Relaxed structures: Fm-3m CsF(110) on R3m InGaZnO4(11-20)

6 cells of CsF(110) on 3 of InGaZnO4(11-20), with [001] along [4-40-1]; the film is strained by +1.7% and −3.5% in the plane and +0.1% along its normal. The learned potential PET-MAD placed the film on the substrate, for up to three pairs of terminations. DFT then relaxed up to 6 Å on each side of the interface, with the rest of the substrate held and the rest of the film rigid, and the same atoms of each slab alone.

The interface (54 Cs, 54 F, 33 Ga, 33 In, 132 O and 33 Zn atoms), relaxed in r2SCAN+rVV10:
339
Lattice="7.6439 8.5737 0 -9.5549 8.5737 0 0 0 50.4" pbc="T T F"
O -1.844 4.18 6.999
O -7.63 7.833 7.029
O -1.897 7.833 7.029
O 3.836 7.833 7.029
O -5.666 12.754 6.999
O 0.067 12.754 6.999
O 0.313 2.14 7.109
O -3.95 5.733 7.142
O 1.783 5.733 7.142
O -3.509 10.713 7.109
O 2.224 10.713 7.109
O -2.039 14.306 7.142
In -3.798 3.436 7.257
In 1.935 3.436 7.257
Ga -2.104 6.018 7.27
Ga 3.629 6.018 7.27
In -1.887 12.01 7.257
Ga -0.193 14.592 7.27
Zn -9.189 8.854 7.368
Zn -3.456 8.854 7.368
Zn 2.277 8.854 7.368
O -4.706 8.067 8.637
O 1.027 8.067 8.637
O 6.76 8.067 8.637
In -0.932 3.05 8.67
Zn -6.638 8.566 8.651
Zn -0.905 8.566 8.651
Zn 4.828 8.566 8.651
O -6.641 10.573 8.669
O -0.909 10.573 8.669
O 4.824 10.573 8.669
In -4.754 11.623 8.67
In 0.979 11.623 8.67
O -6.696 6.097 8.814
Ga -4.809 6.088 8.751
O -0.962 6.097 8.814
Ga 0.924 6.088 8.751
O 4.77 6.097 8.814
Ga -2.898 14.662 8.751
O 0.88 4.138 8.983
O -2.942 12.712 8.983
O 2.791 12.712 8.983
O -0.022 1.94 10.399
In 1.912 2.963 10.426
O -1.945 4.095 10.393
Ga -1.917 6.053 10.43
Ga 3.816 6.053 10.43
O -3.817 6.177 10.408
O 1.916 6.177 10.408
O -7.597 8.072 10.363
O -1.864 8.072 10.363
O 3.869 8.072 10.363
Zn -3.801 8.552 10.42
Zn 1.932 8.552 10.42
O -3.844 10.513 10.399
O 1.889 10.513 10.399
In -1.91 11.536 10.426
In 3.823 11.536 10.426
O -5.767 12.669 10.393
O -0.034 12.669 10.393
Ga -0.006 14.627 10.43
O -1.906 14.751 10.408
Zn -1.89 17.125 10.42
In -0.956 3.033 12.056
O 0.955 4.107 12.056
O -6.688 6.074 12.056
Ga -4.777 6.055 12.056
O -0.956 6.074 12.056
Ga 0.955 6.055 12.056
O 4.777 6.074 12.056
O -4.777 8.024 12.056
O 0.955 8.024 12.056
O 6.688 8.024 12.056
Zn -6.688 8.58 12.056
Zn -0.956 8.58 12.056
Zn 4.777 8.58 12.056
O -6.688 10.547 12.056
O -0.956 10.547 12.056
O 4.777 10.547 12.056
In -4.777 11.607 12.056
In 0.955 11.607 12.056
O -2.867 12.68 12.056
O 2.866 12.68 12.056
Ga -2.867 14.629 12.056
Zn 0 0.006 13.711
O 0 1.974 13.711
In 1.911 3.033 13.711
O -1.911 4.107 13.711
O -3.822 6.074 13.711
Ga -1.911 6.055 13.711
O 1.911 6.074 13.711
Ga 3.822 6.055 13.711
O -7.644 8.024 13.711
O -1.911 8.024 13.711
O 3.822 8.024 13.711
Zn -3.822 8.58 13.711
Zn 1.911 8.58 13.711
O -3.822 10.547 13.711
O 1.911 10.547 13.711
In -1.911 11.607 13.711
In 3.822 11.607 13.711
O -5.733 12.68 13.711
O 0 12.68 13.711
O -1.911 14.647 13.711
Ga 0 14.629 13.711
In -0.956 3.033 15.366
O 0.955 4.107 15.366
O -6.688 6.074 15.366
Ga -4.777 6.055 15.366
O -0.956 6.074 15.366
Ga 0.955 6.055 15.366
O 4.777 6.074 15.366
O -4.777 8.024 15.366
O 0.955 8.024 15.366
O 6.688 8.024 15.366
Zn -6.688 8.58 15.366
Zn -0.956 8.58 15.366
Zn 4.777 8.58 15.366
O -6.688 10.547 15.366
O -0.956 10.547 15.366
O 4.777 10.547 15.366
In -4.777 11.607 15.366
In 0.955 11.607 15.366
O -2.867 12.68 15.366
O 2.866 12.68 15.366
Ga -2.867 14.629 15.366
Zn 0 0.006 17.021
O 0 1.974 17.021
In 1.911 3.033 17.021
O -1.911 4.107 17.021
O -3.822 6.074 17.021
Ga -1.911 6.055 17.021
O 1.911 6.074 17.021
Ga 3.822 6.055 17.021
O -7.644 8.024 17.021
O -1.911 8.024 17.021
O 3.822 8.024 17.021
Zn -3.822 8.58 17.021
Zn 1.911 8.58 17.021
O -3.822 10.547 17.021
O 1.911 10.547 17.021
In -1.911 11.607 17.021
In 3.822 11.607 17.021
O -5.733 12.68 17.021
O 0 12.68 17.021
O -1.911 14.647 17.021
Ga 0 14.629 17.021
In -0.956 3.033 18.676
O 0.955 4.107 18.676
O -6.688 6.074 18.676
Ga -4.777 6.055 18.676
O -0.956 6.074 18.676
Ga 0.955 6.055 18.676
O 4.777 6.074 18.676
O -4.777 8.024 18.676
O 0.955 8.024 18.676
O 6.688 8.024 18.676
Zn -6.688 8.58 18.676
Zn -0.956 8.58 18.676
Zn 4.777 8.58 18.676
O -6.688 10.547 18.676
O -0.956 10.547 18.676
O 4.777 10.547 18.676
In -4.777 11.607 18.676
In 0.955 11.607 18.676
O -2.867 12.68 18.676
O 2.866 12.68 18.676
Ga -2.867 14.629 18.676
O -0.033 1.95 20.343
In 1.91 2.966 20.279
O -1.943 4.093 20.339
Ga -1.922 6.05 20.273
O -3.812 6.139 20.311
O 1.949 6.17 20.306
O -7.639 8.057 20.333
Zn -3.803 8.587 20.273
Zn 1.969 8.566 20.276
Zn 7.634 8.567 20.315
O -3.834 10.538 20.332
O 1.899 10.53 20.348
In -1.907 11.56 20.337
In 3.827 11.553 20.338
O -5.749 12.669 20.348
O -0.029 12.669 20.339
Ga -0.03 14.624 20.283
O -1.934 14.728 20.344
Ga 3.851 6.051 20.357
O -1.893 8.08 20.353
O 3.897 8.061 20.377
O 0.86 4.153 21.708
O -0.918 6.149 21.842
O 2.833 12.7 21.848
O -6.679 6.122 21.873
O -2.901 12.697 21.862
Ga -4.794 6.061 21.968
Ga 0.978 6.1 21.961
O 4.763 6.071 22.02
O -4.72 8.039 22.014
O 1.007 8.06 22.014
Zn -6.637 8.564 21.989
Zn -0.886 8.599 22.023
O -6.681 10.545 22.005
Ga -2.914 14.659 22.017
In -0.947 3.046 22.054
O 6.756 8.1 22.098
Zn 4.817 8.594 22.094
O -0.93 10.584 22.116
O 4.806 10.61 22.142
In -4.761 11.617 22.055
In 0.972 11.644 22.068
Zn -3.411 8.819 23.182
Zn 2.205 8.901 23.248
Ga -2.058 6.033 23.334
In 1.926 3.449 23.363
Zn -9.174 8.858 23.356
Ga -0.168 14.627 23.406
In -3.779 3.431 23.631
O 1.794 5.724 23.596
O -3.89 5.825 23.58
O 3.755 7.919 23.619
O -3.618 10.606 23.589
In -1.926 11.941 23.609
O -2.003 14.438 23.608
O 0.325 2.153 23.684
O -1.741 4.254 23.694
Ga 3.683 6.016 23.715
O -1.854 7.839 23.707
O -7.563 7.875 23.687
O 2.115 10.715 23.66
O -5.706 12.641 23.709
O 0.073 12.812 23.681
F 4.322 6.042 25.472
F 4.026 11.738 25.683
F -1.956 11.847 25.68
Cs -6.399 9.815 25.823
Cs 0.019 4.912 26.207
Cs 0.924 11.86 26.321
Cs -3.398 7.363 26.384
Cs 3.733 8.881 26.406
Cs -2.535 14.762 26.471
F -8.568 8.46 26.738
F 1.559 7.126 26.819
F -5.404 5.665 26.884
F 1.471 3.383 28.272
Cs 3.357 5.546 28.326
F -4.865 9.091 28.253
F -1.698 6.173 28.369
Cs -3.021 11.288 28.385
Cs -0.513 1.333 28.504
Cs -3.695 4.064 28.522
F 5.33 7.662 28.558
F 2.129 10.42 28.61
F -1.112 13.319 28.641
Cs -6.969 7.006 28.672
Cs 0.106 8.434 28.659
Cs -0.131 4.804 30.542
Cs -6.532 10.562 30.463
F -4.608 12.659 30.487
F -2.081 2.716 30.64
F 1.737 6.954 30.603
Cs -3.384 7.668 30.562
Cs 3.695 9.072 30.624
F -1.581 9.899 30.573
Cs 0.489 11.961 30.61
Cs -2.721 14.83 30.633
F -5.236 5.531 30.666
F -8.532 8.522 30.664
Cs -0.492 1.257 32.701
F 1.419 3.401 32.701
Cs -3.677 4.115 32.701
Cs 3.33 5.544 32.701
F -1.766 6.259 32.701
Cs -6.862 6.973 32.701
F 5.241 7.688 32.701
Cs 0.145 8.402 32.701
F -4.951 9.117 32.701
F 2.056 10.546 32.701
Cs -3.04 11.26 32.701
F -1.129 13.403 32.701
F -2.085 2.686 34.807
Cs -0.174 4.83 34.807
F -5.27 5.544 34.807
F 1.737 6.973 34.807
Cs -3.359 7.688 34.807
F -8.455 8.402 34.807
Cs 3.648 9.117 34.807
F -1.448 9.831 34.807
Cs -6.544 10.546 34.807
Cs 0.463 11.974 34.807
F -4.633 12.689 34.807
Cs -2.722 14.832 34.807
Cs -0.492 1.257 36.913
F 1.419 3.401 36.913
Cs -3.677 4.115 36.913
Cs 3.33 5.544 36.913
F -1.766 6.259 36.913
Cs -6.862 6.973 36.913
F 5.241 7.688 36.913
Cs 0.145 8.402 36.913
F -4.951 9.117 36.913
F 2.056 10.546 36.913
Cs -3.04 11.26 36.913
F -1.129 13.403 36.913
F -2.079 2.687 38.971
F -5.264 5.545 38.971
F 1.742 6.974 38.971
F -8.45 8.403 38.971
F -1.443 9.832 38.971
F -4.627 12.69 38.971
Cs -0.175 4.834 39.063
Cs -3.36 7.692 39.063
Cs 3.647 9.121 39.063
Cs -6.545 10.55 39.063
Cs 0.462 11.979 39.063
Cs -2.723 14.837 39.063
Cs -0.479 1.261 41.141
Cs -3.664 4.119 41.141
Cs 3.343 5.548 41.141
Cs -6.849 6.977 41.141
Cs 0.158 8.406 41.141
Cs -3.027 11.264 41.141
F 1.425 3.412 41.356
F -1.76 6.27 41.356
F 5.247 7.699 41.356
F -4.945 9.128 41.356
F 2.062 10.557 41.356
F -1.123 13.415 41.356
F -2.067 2.692 43.065
F -5.251 5.55 43.065
F 1.756 6.979 43.065
F -8.436 8.408 43.065
F -1.43 9.836 43.065
F -4.614 12.694 43.065
Cs -0.166 4.842 43.326
Cs -3.351 7.7 43.326
Cs 3.656 9.129 43.326
Cs -6.536 10.558 43.326
Cs 0.471 11.987 43.326
Cs -2.714 14.845 43.326

The strained slab of Fm-3m CsF(110) alone (54 Cs and 54 F atoms), relaxed in r2SCAN+rVV10:
108
Lattice="7.6439 8.5737 0 -9.5549 8.5737 0 0 0 30.24" pbc="T T F"
Cs -0.19 4.832 6.664
Cs -3.375 7.69 6.664
Cs 3.632 9.119 6.664
Cs -6.56 10.547 6.664
Cs 0.447 11.976 6.664
Cs -2.738 14.834 6.664
F -2.097 2.685 6.878
F -5.282 5.543 6.878
F 1.725 6.972 6.878
F -8.467 8.401 6.878
F -1.46 9.83 6.878
F -4.645 12.688 6.878
F 1.402 3.402 8.617
F -1.783 6.26 8.617
F 5.224 7.689 8.617
F -4.968 9.118 8.617
F 2.039 10.547 8.617
F -1.146 13.405 8.617
Cs -0.506 1.255 8.806
Cs -3.691 4.113 8.806
Cs 3.316 5.542 8.806
Cs -6.876 6.971 8.806
Cs 0.131 8.4 8.806
Cs -3.054 11.258 8.806
Cs -0.192 4.828 10.879
Cs -3.376 7.686 10.879
Cs 3.631 9.115 10.879
Cs -6.561 10.543 10.879
Cs 0.445 11.972 10.879
Cs -2.739 14.83 10.879
F -2.101 2.684 10.963
F -5.286 5.541 10.963
F 1.721 6.97 10.963
F -8.471 8.399 10.963
F -1.464 9.828 10.963
F -4.649 12.686 10.963
Cs -0.512 1.253 13.013
F 1.399 3.397 13.013
Cs -3.697 4.111 13.013
Cs 3.31 5.54 13.013
F -1.786 6.255 13.013
Cs -6.882 6.969 13.013
F 5.221 7.684 13.013
Cs 0.125 8.398 13.013
F -4.971 9.113 13.013
F 2.036 10.541 13.013
Cs -3.06 11.256 13.013
F -1.149 13.399 13.013
F -2.105 2.682 15.119
Cs -0.194 4.826 15.119
F -5.29 5.54 15.119
F 1.717 6.969 15.119
Cs -3.379 7.684 15.119
F -8.475 8.398 15.119
Cs 3.628 9.113 15.119
F -1.468 9.827 15.119
Cs -6.564 10.541 15.119
Cs 0.443 11.97 15.119
F -4.653 12.685 15.119
Cs -2.742 14.828 15.119
Cs -0.512 1.253 17.225
F 1.399 3.397 17.225
Cs -3.697 4.111 17.225
Cs 3.31 5.54 17.225
F -1.786 6.255 17.225
Cs -6.882 6.969 17.225
F 5.221 7.684 17.225
Cs 0.125 8.398 17.225
F -4.971 9.113 17.225
F 2.036 10.541 17.225
Cs -3.06 11.256 17.225
F -1.149 13.399 17.225
F -2.099 2.683 19.283
F -5.284 5.541 19.283
F 1.723 6.97 19.283
F -8.469 8.399 19.283
F -1.462 9.828 19.283
F -4.647 12.686 19.283
Cs -0.194 4.83 19.376
Cs -3.379 7.688 19.376
Cs 3.628 9.117 19.376
Cs -6.564 10.546 19.376
Cs 0.443 11.975 19.376
Cs -2.742 14.833 19.376
Cs -0.498 1.257 21.453
Cs -3.683 4.115 21.453
Cs 3.323 5.544 21.453
Cs -6.868 6.973 21.453
Cs 0.139 8.402 21.453
Cs -3.047 11.26 21.453
F 1.405 3.408 21.669
F -1.78 6.266 21.669
F 5.227 7.695 21.669
F -4.965 9.124 21.669
F 2.042 10.553 21.669
F -1.143 13.411 21.669
F -2.086 2.688 23.378
F -5.271 5.546 23.378
F 1.736 6.975 23.378
F -8.456 8.404 23.378
F -1.449 9.833 23.378
F -4.634 12.69 23.378
Cs -0.186 4.838 23.639
Cs -3.371 7.696 23.639
Cs 3.636 9.125 23.639
Cs -6.556 10.554 23.639
Cs 0.451 11.983 23.639
Cs -2.734 14.841 23.639
